Relaxed structures: R-3m Bi2Te3(0001) on Cmc21 Ag5SbS4(010)

4 cells of Bi2Te3(0001) on 1 of Ag5SbS4(010), with [10-10] along [100]; the film is strained by +2.3% and −2.3% in the plane and +0.1% along its normal. The learned potential PET-MAD placed the film on the substrate, for up to three pairs of terminations. DFT then relaxed up to 6 Å on each side of the interface, with the rest of the substrate held and the rest of the film rigid, and the same atoms of each slab alone.

The strained slab of R-3m Bi2Te3(0001) alone (24 Bi and 36 Te atoms), relaxed in r2SCAN+rVV10:
60
Lattice="7.7867 0 0 0 8.5809 0 0 0 43.2" pbc="T T F"
Te 0.068 1.49 7.295
Te 3.961 3.635 7.295
Te 0.068 5.78 7.295
Te 3.961 7.925 7.295
Bi 2.629 1.489 9.001
Bi 6.522 3.634 9.002
Bi 2.629 5.78 9.002
Bi 6.522 7.925 9.002
Te 5.176 1.489 11.048
Te 1.282 3.634 11.048
Te 5.176 5.779 11.048
Te 1.282 7.924 11.048
Bi 7.706 1.487 13.098
Bi 3.812 3.632 13.098
Bi 7.706 5.777 13.098
Bi 3.812 7.923 13.098
Te 2.487 1.489 14.815
Te 6.38 3.634 14.815
Te 2.487 5.779 14.815
Te 6.38 7.925 14.815
Te 5.183 1.488 17.838
Te 1.29 3.633 17.838
Te 5.183 5.779 17.838
Te 1.29 7.924 17.838
Bi 7.753 1.486 19.558
Bi 3.86 3.631 19.558
Bi 7.753 5.776 19.558
Bi 3.86 7.922 19.558
Te 2.54 1.485 21.598
Te 6.433 3.63 21.598
Te 2.54 5.776 21.598
Te 6.433 7.921 21.598
Bi 5.11 1.487 23.638
Bi 1.217 3.632 23.638
Bi 5.11 5.777 23.638
Bi 1.217 7.923 23.638
Te 7.678 1.489 25.355
Te 3.785 3.634 25.355
Te 7.678 5.779 25.355
Te 3.785 7.925 25.355
Te 2.588 1.488 28.378
Te 6.481 3.633 28.378
Te 2.588 5.779 28.378
Te 6.481 7.924 28.378
Bi 5.158 1.486 30.097
Bi 1.264 3.631 30.097
Bi 5.158 5.776 30.097
Bi 1.264 7.922 30.097
Te 7.695 1.489 32.132
Te 3.802 3.635 32.132
Te 7.695 5.78 32.132
Te 3.802 7.925 32.132
Bi 2.45 1.489 34.2
Bi 6.344 3.635 34.2
Bi 2.45 5.78 34.2
Bi 6.344 7.925 34.2
Te 5.008 1.491 35.907
Te 1.115 3.636 35.907
Te 5.008 5.781 35.907
Te 1.115 7.926 35.907
